Relaxed structures: MgS/Zn0.25Mg0.75S0.6875Te0.3125 on GaAs(001)

Each layer is strained to the substrate's lattice, and an alloy is one quasirandom cell.

Bulk Zn0.25Mg0.75S0.6875Te0.3125, strained in its (001) plane (12 Mg, 11 S, 5 Te and 4 Zn atoms), relaxed in r2SCAN+rVV10:
32
Lattice="7.9917 0 0 0 7.9917 0 0 0 12.036" pbc="T T T"
Mg 4.216 3.821 0.696
Mg 3.992 0.161 0.916
Zn 0.014 0.018 1.042
Mg 7.806 3.968 0.982
S 1.964 7.991 2.349
S 6.035 0.023 2.354
Te 2.081 3.956 2.409
S 5.929 3.978 2.465
Mg 6.021 6.03 3.84
Mg 6.03 1.966 3.857
Mg 1.963 1.778 3.976
Mg 1.983 6.169 3.962
S 4.016 1.913 5.247
S 4.027 6.085 5.269
S 7.976 1.942 5.371
S 7.975 6.046 5.403
Mg 3.828 3.993 6.489
Zn 0.079 3.963 6.623
Mg 4.025 0.019 6.756
Zn 7.966 0.037 6.772
S 1.952 3.951 8.039
S 1.952 0.04 8.072
S 6.039 0.123 8.13
Te 5.983 3.924 8.165
Mg 1.926 5.985 9.399
Mg 2.161 2 9.571
Mg 6.021 6.225 9.591
Zn 5.911 1.841 9.755
S 4.046 1.921 11.187
Te 3.924 6.046 11.239
Te 0.003 1.919 11.284
Te 0.023 6.057 11.367

A superlattice of the two layers (43 Mg, 42 S, 6 Te and 5 Zn atoms), relaxed in r2SCAN:
96
Lattice="7.9917 0 0 0 7.9917 0 0 0 34.9617" pbc="T T T"
Mg 4.005 3.996 0.634
Mg 7.982 4.005 0.631
Mg 4.032 7.973 0.722
Mg 7.957 7.963 0.695
S 1.996 3.995 2.051
S 5.996 3.995 2.076
S 1.991 7.976 2.082
S 6.003 7.975 2.15
Mg 1.996 1.998 3.487
Mg 5.999 2.009 3.516
Mg 1.997 5.977 3.501
Mg 5.997 5.965 3.532
S 0.009 1.996 4.928
S 3.99 1.995 4.919
S 0.01 5.98 4.937
S 3.989 5.981 4.932
Mg 3.996 3.985 6.349
Mg 0.003 7.986 6.349
Mg 3.997 7.987 6.344
Mg 0.005 3.986 6.355
S 2.002 3.988 7.767
S 5.994 3.988 7.768
S 2.002 7.986 7.771
S 5.994 7.986 7.772
Mg 2.003 1.996 9.187
Mg 5.993 1.995 9.195
Mg 2.004 5.982 9.185
Mg 5.993 5.984 9.193
S 0.008 2.003 10.605
S 3.992 2.008 10.615
S 0.008 5.978 10.605
S 3.993 5.975 10.616
Mg 0.01 3.991 12.044
Mg 0.023 7.987 12.004
Mg 3.977 7.988 12.01
Mg 3.991 3.991 12.065
S 5.998 0 13.377
S 1.989 3.991 13.499
S 6.007 3.991 13.473
S 1.997 7.991 13.453
Mg 6.003 1.946 14.839
Mg 6.005 6.042 14.828
Mg 1.991 1.975 14.91
Mg 1.989 6.011 14.903
S 7.958 1.909 16.312
S 4.03 1.961 16.277
S 4.032 6.031 16.262
S 7.957 6.083 16.301
Mg 4.16 4.002 17.613
Mg 7.827 4 17.594
Zn 7.965 7.986 17.735
Mg 4.012 7.985 17.753
S 1.922 7.984 19.09
S 6.062 7.986 19.143
Te 1.985 4.025 19.204
S 6.007 4.012 19.205
Mg 6.04 1.987 20.597
Mg 6.049 6.018 20.637
Mg 1.96 1.802 20.708
Mg 1.94 6.215 20.77
S 4.017 1.927 21.992
S 4.021 6.085 22.036
S 7.982 1.958 22.136
S 7.967 6.066 22.228
Mg 3.838 3.992 23.279
Zn 0.083 3.966 23.423
Mg 4.032 0.031 23.519
Zn 7.969 0.072 23.573
S 1.964 3.952 24.838
S 1.968 0.048 24.867
S 6.032 0.136 24.929
Te 5.988 3.941 24.972
Mg 1.923 5.987 26.2
Mg 2.159 2.003 26.377
Mg 6.025 6.247 26.411
Zn 5.913 1.853 26.567
S 4.041 1.908 27.995
Te 3.923 6.036 28.048
Te 0.008 1.924 28.107
Te 0.029 6.065 28.196
Mg 4.228 3.802 29.533
Mg 3.963 0.15 29.77
Zn 0.022 0.026 29.924
Mg 7.826 3.97 29.853
S 6.004 0.03 31.214
S 1.974 0.025 31.27
Te 2.114 3.945 31.26
S 5.928 3.958 31.311
Mg 5.994 1.962 32.739
Mg 5.97 6.019 32.672
Mg 2.013 6.14 32.835
Mg 1.994 1.828 32.912
S 4.041 1.944 34.242
S 7.945 1.959 34.235
S 4.038 6.03 34.206
S 7.948 6.015 34.165
